Relaxed crystal structures

Ag8In7TcTe8Se8 (C2), relaxed in r2SCAN+rVV10:
{"group": "C2", "cell": {"a": 12.457, "b": 24.347, "c": 8.862, "beta": 134.65}, "sites": [["Ag", "2a", 0, 0, 0], ["Ag", "2a", 0, 0.496, 0], ["Ag", "2b", 0, 0.2563, 0.5], ["Ag", "2b", 0, 0.7483, 0.5], ["Ag", "4c", 0.2431, 0.1096, 0.9851], ["Ag", "4c", 0.247, 0.864, 0.5059], ["In", "2a", 0, 0.2464, 0], ["In", "2a", 0, 0.746, 0], ["In", "2b", 0, 0.4972, 0.5], ["In", "4c", 0.2451, 0.8678, 0.9867], ["In", "4c", 0.2488, 0.115, 0.4985], ["Tc", "2b", 0, 0.0015, 0.5], ["Te", "4c", 0.2325, 0.9387, 0.7264], ["Te", "4c", 0.2398, 0.1827, 0.743], ["Te", "4c", 0.2455, 0.9308, 0.2504], ["Te", "4c", 0.2469, 0.6789, 0.7578], ["Se", "4c", 0.0039, 0.556, 0.2566], ["Se", "4c", 0.0037, 0.8055, 0.7573], ["Se", "4c", 0.0045, 0.3096, 0.7652], ["Se", "4c", 0.0065, 0.0514, 0.2743]]}

Ag8In7TcTe8Se8 (C2), relaxed in HSEsol:
{"group": "C2", "cell": {"a": 12.383, "b": 24.248, "c": 8.802, "beta": 134.67}, "sites": [["Ag", "2a", 0, 0, 0], ["Ag", "2a", 0, 0.4957, 0], ["Ag", "2b", 0, 0.2476, 0.5], ["Ag", "2b", 0, 0.741, 0.5], ["Ag", "4c", 0.2432, 0.1309, 0.4941], ["Ag", "4c", 0.2447, 0.8849, 0.9889], ["In", "2a", 0, 0.2487, 0], ["In", "2a", 0, 0.749, 0], ["In", "2b", 0, 0.4983, 0.5], ["In", "4c", 0.243, 0.128, 0.9876], ["In", "4c", 0.2488, 0.8807, 0.499], ["Tc", "2b", 0, 0.994, 0.5], ["Te", "4c", 0.0043, 0.0576, 0.272], ["Te", "4c", 0.0039, 0.5645, 0.25], ["Te", "4c", 0.0035, 0.8132, 0.7455], ["Te", "4c", 0.0074, 0.3165, 0.7554], ["Se", "4c", 0.2322, 0.9435, 0.725], ["Se", "4c", 0.2403, 0.1863, 0.2343], ["Se", "4c", 0.2463, 0.6898, 0.2433], ["Se", "4c", 0.2471, 0.4398, 0.7433]]}

Ag8In7RhTe8Se8 (C2), relaxed in r2SCAN+rVV10:
{"group": "C2", "cell": {"a": 12.53, "b": 23.519, "c": 8.819, "beta": 133.78}, "sites": [["Ag", "2a", 0, 0, 0], ["Ag", "2a", 0, 0.483, 0], ["Ag", "2b", 0, 0.2632, 0.5], ["Ag", "2b", 0, 0.7425, 0.5], ["Ag", "4c", 0.2063, 0.1064, 0.4981], ["Ag", "4c", 0.2143, 0.8632, 0.9551], ["In", "2a", 0, 0.2441, 0], ["In", "2a", 0, 0.7436, 0], ["In", "2b", 0, 0.4959, 0.5], ["In", "4c", 0.229, 0.6107, 0.9774], ["In", "4c", 0.2379, 0.87, 0.4968], ["Rh", "2b", 0, 0.0172, 0.5], ["Te", "4c", 0.0018, 0.9453, 0.7204], ["Te", "4c", 0.0135, 0.4209, 0.7556], ["Te", "4c", 0.0217, 0.1814, 0.7548], ["Te", "4c", 0.0331, 0.6729, 0.2827], ["Se", "4c", 0.2312, 0.8103, 0.2356], ["Se", "4c", 0.2422, 0.542, 0.2236], ["Se", "4c", 0.2429, 0.5563, 0.7337], ["Se", "4c", 0.2492, 0.3017, 0.2559]]}

Ag8In7WTe8Se8 (C2), relaxed in r2SCAN+rVV10:
{"group": "C2", "cell": {"a": 12.479, "b": 24.454, "c": 8.872, "beta": 134.59}, "sites": [["Ag", "2a", 0, 0, 0], ["Ag", "2a", 0, 0.5, 0], ["Ag", "2b", 0, 0.2495, 0.5], ["Ag", "2b", 0, 0.7552, 0.5], ["Ag", "4c", 0.2429, 0.6108, 0.9826], ["Ag", "4c", 0.2441, 0.3638, 0.5001], ["In", "2a", 0, 0.2471, 0], ["In", "2a", 0, 0.7471, 0], ["In", "2b", 0, 0.9974, 0.5], ["In", "4c", 0.2482, 0.1164, 0.5024], ["In", "4c", 0.2495, 0.8676, 0.0058], ["W", "2b", 0, 0.5008, 0.5], ["Te", "4c", 0.2378, 0.4384, 0.7317], ["Te", "4c", 0.2415, 0.6832, 0.7423], ["Te", "4c", 0.2456, 0.4317, 0.2508], ["Te", "4c", 0.2465, 0.1804, 0.7606], ["Se", "4c", 0.0002, 0.8092, 0.7595], ["Se", "4c", 0.0022, 0.057, 0.2569], ["Se", "4c", 0.0067, 0.3064, 0.7606], ["Se", "4c", 0.0082, 0.5526, 0.2754]]}

Ag8In7NbTe8Se8 (C2), relaxed in r2SCAN+rVV10:
{"group": "C2", "cell": {"a": 12.517, "b": 24.48, "c": 8.89, "beta": 134.69}, "sites": [["Ag", "2a", 0, 0, 0], ["Ag", "2a", 0, 0.4994, 0], ["Ag", "2b", 0, 0.247, 0.5], ["Ag", "2b", 0, 0.7458, 0.5], ["Ag", "4c", 0.242, 0.8886, 0.9844], ["Ag", "4c", 0.2434, 0.1351, 0.4937], ["In", "2a", 0, 0.2518, 0], ["In", "2a", 0, 0.7515, 0], ["In", "2b", 0, 0.5015, 0.5], ["In", "4c", 0.2435, 0.3808, 0.4998], ["In", "4c", 0.247, 0.1318, 0.9965], ["Nb", "2b", 0, 0.9955, 0.5], ["Te", "4c", 0.0014, 0.8166, 0.745], ["Te", "4c", 0.0027, 0.0633, 0.2597], ["Te", "4c", 0.0059, 0.5677, 0.252], ["Te", "4c", 0.0148, 0.3172, 0.7591], ["Se", "4c", 0.2426, 0.191, 0.2385], ["Se", "4c", 0.2443, 0.6917, 0.2398], ["Se", "4c", 0.2452, 0.4422, 0.7429], ["Se", "4c", 0.2446, 0.9431, 0.7309]]}

Ag8In7ZrTe8Se8 (C2), relaxed in r2SCAN+rVV10:
{"group": "C2", "cell": {"a": 12.49, "b": 24.692, "c": 8.883, "beta": 134.57}, "sites": [["Ag", "2a", 0, 0, 0], ["Ag", "2a", 0, 0.5, 0], ["Ag", "2b", 0, 0.2468, 0.5], ["Ag", "2b", 0, 0.7505, 0.5], ["Ag", "4c", 0.2442, 0.8894, 0.9879], ["Ag", "4c", 0.2468, 0.138, 0.4978], ["In", "2a", 0, 0.2538, 0], ["In", "2a", 0, 0.7533, 0], ["In", "2b", 0, 0.5037, 0.5], ["In", "4c", 0.2408, 0.3821, 0.4996], ["In", "4c", 0.2483, 0.6345, 0.9935], ["Zr", "2b", 0, 0.9993, 0.5], ["Te", "4c", 0.0007, 0.8192, 0.7466], ["Te", "4c", 0.0016, 0.0678, 0.2523], ["Te", "4c", 0.0074, 0.5689, 0.2524], ["Te", "4c", 0.0153, 0.3177, 0.7573], ["Se", "4c", 0.2427, 0.6931, 0.2355], ["Se", "4c", 0.244, 0.4441, 0.7428], ["Se", "4c", 0.2452, 0.1946, 0.244], ["Se", "4c", 0.2461, 0.9431, 0.7318]]}

Ag8PtIn7Te8Se8 (P1), relaxed in r2SCAN+rVV10:
{"group": "P1", "cell": {"a": 9.033, "b": 13.389, "c": 8.88, "alpha": 109.31, "beta": 89.9, "gamma": 70.3}, "sites": [["Ag", "1a", 0.57, 0.1101, 0.68], ["Ag", "1a", 0.7217, 0.3562, 0.0437], ["Ag", "1a", 0.8269, 0.5881, 0.9166], ["Ag", "1a", 0.9625, 0.8615, 0.3308], ["Ag", "1a", 0.0804, 0.0832, 0.1667], ["Ag", "1a", 0.1599, 0.3562, 0.5641], ["Ag", "1a", 0.3415, 0.5597, 0.405], ["Ag", "1a", 0.4095, 0.8633, 0.7767], ["Pt", "1a", 0.0975, 0.0519, 0.6516], ["In", "1a", 0.1891, 0.3395, 0.0446], ["In", "1a", 0.3257, 0.5898, 0.9209], ["In", "1a", 0.4522, 0.8579, 0.3064], ["In", "1a", 0.5769, 0.0861, 0.1683], ["In", "1a", 0.7109, 0.3385, 0.5467], ["In", "1a", 0.8245, 0.5916, 0.4215], ["In", "1a", 0.9291, 0.8582, 0.8018], ["Te", "1a", 1.0193, 0.1936, -0.0467], ["Te", "1a", 0.5158, 0.2337, 0.9988], ["Te", "1a", 0.2729, 0.7172, 0.248], ["Te", "1a", 0.7752, 0.7282, 0.2362], ["Te", "1a", 0.4891, 0.2338, 0.4852], ["Te", "1a", 0.0275, 0.1924, 0.4908], ["Te", "1a", 0.7327, 0.7307, 0.7419], ["Te", "1a", 0.2489, 0.7165, 0.72], ["Se", "1a", 0.3835, -0.0073, 0.6098], ["Se", "1a", 0.8716, -0.0091, 0.6303], ["Se", "1a", 0.6324, 0.4721, 0.8503], ["Se", "1a", 0.1367, 0.4722, 0.8728], ["Se", "1a", 0.8809, -0.0327, 0.112], ["Se", "1a", 0.3939, -0.0342, 0.1035], ["Se", "1a", 0.1239, 0.4621, 0.355], ["Se", "1a", 0.6559, 0.4611, 0.3588]]}

Ag8PdIn7Te8Se8 (C2), relaxed in r2SCAN+rVV10:
{"group": "C2", "cell": {"a": 12.639, "b": 23.703, "c": 8.852, "beta": 134.41}, "sites": [["Ag", "2a", 0, 0, 0], ["Ag", "2a", 0, 0.488, 0], ["Ag", "2b", 0, 0.2291, 0.5], ["Ag", "2b", 0, 0.7374, 0.5], ["Ag", "4c", 0.2228, 0.603, 0.4654], ["Ag", "4c", 0.2269, 0.8501, 0.0019], ["Pd", "2a", 0, 0.756, 0], ["In", "2a", 0, 0.2374, 0], ["In", "2b", 0, 0.4852, 0.5], ["In", "2b", 0, 0.9862, 0.5], ["In", "4c", 0.238, 0.6113, 0.9901], ["In", "4c", 0.239, 0.3519, 0.4907], ["Te", "4c", 0.0057, 0.6833, 0.2352], ["Te", "4c", 0.0112, 0.1646, 0.2567], ["Te", "4c", 0.0112, 0.922, 0.2482], ["Te", "4c", 0.0193, 0.4167, 0.7728], ["Se", "4c", 0.2354, 0.5495, 0.7388], ["Se", "4c", 0.2431, 0.2865, 0.733], ["Se", "4c", 0.2447, 0.2967, 0.2411], ["Se", "4c", 0.2474, 0.045, 0.7572]]}

Ag8In7HfTe8Se8 (C2), relaxed in r2SCAN+rVV10:
{"group": "C2", "cell": {"a": 12.518, "b": 24.656, "c": 8.893, "beta": 134.62}, "sites": [["Ag", "2a", 0, 0, 0], ["Ag", "2a", 0, 0.4981, 0], ["Ag", "2b", 0, 0.2494, 0.5], ["Ag", "2b", 0, 0.7517, 0.5], ["Ag", "4c", 0.2437, 0.6094, 0.9836], ["Ag", "4c", 0.2468, 0.3622, 0.501], ["In", "2a", 0, 0.2467, 0], ["In", "2a", 0, 0.7458, 0], ["In", "2b", 0, 0.9958, 0.5], ["In", "4c", 0.2403, 0.1175, 0.4969], ["In", "4c", 0.2478, 0.8644, 0.9982], ["Hf", "2b", 0, 0.501, 0.5], ["Te", "4c", 0.2439, 0.6814, 0.7449], ["Te", "4c", 0.2451, 0.1802, 0.7613], ["Te", "4c", 0.2459, 0.4305, 0.252], ["Te", "4c", 0.2456, 0.4341, 0.7439], ["Se", "4c", 0.0002, 0.8063, 0.2431], ["Se", "4c", 0.0014, 0.0555, 0.257], ["Se", "4c", 0.0053, 0.3057, 0.7595], ["Se", "4c", 0.0143, 0.5552, 0.2711]]}

Ag8In7IrTe8Se8 (C2), relaxed in r2SCAN+rVV10:
{"group": "C2", "cell": {"a": 12.531, "b": 23.567, "c": 8.821, "beta": 133.91}, "sites": [["Ag", "2a", 0, 0, 0], ["Ag", "2a", 0, 0.4802, 0], ["Ag", "2b", 0, 0.2628, 0.5], ["Ag", "2b", 0, 0.7411, 0.5], ["Ag", "4c", 0.1997, 0.1052, 0.4936], ["Ag", "4c", 0.2109, 0.8625, 0.9485], ["In", "2a", 0, 0.2431, 0], ["In", "2a", 0, 0.7426, 0], ["In", "2b", 0, 0.4955, 0.5], ["In", "4c", 0.2256, 0.6103, 0.9739], ["In", "4c", 0.2405, 0.869, 0.4973], ["Ir", "2b", 0, 0.0161, 0.5], ["Te", "4c", 0.0014, 0.9449, 0.2815], ["Te", "4c", 0.0167, 0.4201, 0.7572], ["Te", "4c", 0.025, 0.181, 0.7576], ["Te", "4c", 0.0376, 0.672, 0.2866], ["Se", "4c", 0.2308, 0.8097, 0.2328], ["Se", "4c", 0.2416, 0.5411, 0.223], ["Se", "4c", 0.2426, 0.5562, 0.7331], ["Se", "4c", 0.2492, 0.3009, 0.2576]]}
